Crystal record: ZnTl2SnP4 (I-42m)

ZnTl2SnP4 was built from ZnIn2SnP4 (I-42m; itself a constructed crystal) by replacing In by Tl.

Our DFT code relaxed the cell in HSE06, with our DFT code's soft PAW datasets, plane waves to 420 eV, Gaussian smearing of 0.02 eV. A copy was also relaxed with r2SCAN (our DFT code), the machine-learned potential MACE-MPA-0 and r2SCAN+rVV10 (our DFT code).

Computing times, on virtual CPUs of a shared AMD EPYC server
Method | k-points | One run
HSE06 (our DFT code) | 7×7×7 | 74 s on 8 CPUs
r2SCAN (our DFT code) | 7×7×7 | 70 s on 1 CPU
r2SCAN+rVV10 (our DFT code) | 7×7×7 | 66 s on 2 CPUs
HSE12s (VASP) | 3×3×3 | not given
MACE-MPA-0 | n/a | under 1 s on 1 CPU
One run is the wall time to compute the 8-atom cell from scratch, at fixed geometry with those k-points, plus any analysis of its bands, orbitals and charges, which differs between methods. Semilocal runs correct the energies, forces and stresses of HSE12s (VASP) for a coarse k-mesh, and a single run's time leaves them out.

Spin-orbit coupling is left out of the properties listed below, though the crystal holds Tl. The formation energy's elemental references include orthorhombic P.

Tetragonal, I-42m (No. 121), with a = 5.836 Å, c = 11.715 Å
P 8i (0.258, 0.258, 0.3835)
Zn 2a (0, 0, 0)
Tl 4d (0, 1/2, 1/4)
Sn 2b (0, 0, 1/2)

Tl has 4 P at 2.59 Å; Zn has 4 P at 2.42 Å; Sn has 4 P at 2.53 Å.

At 0 K, HSE06 finds no imaginary vibration at the zone centre.

Property | Method and value
Band gap (eV) | HSE06 gives 0.57, r2SCAN gives 0.17, r2SCAN+rVV10 gives 0.20
Formation energy (eV/atom) | HSE06 gives −0.043, r2SCAN gives −0.052, MACE-MPA-0 gives 0.019, r2SCAN+rVV10 gives −0.036
Volume per atom (Å³) | HSE06 gives 24.94, r2SCAN gives 24.96, MACE-MPA-0 gives 25.43, r2SCAN+rVV10 gives 24.66
Bulk modulus (GPa) | MACE-MPA-0 gives 63
Shear modulus (GPa) | MACE-MPA-0 gives 21
Debye temperature from elasticity (K) | MACE-MPA-0 gives 215

In HSE06 the gap is direct.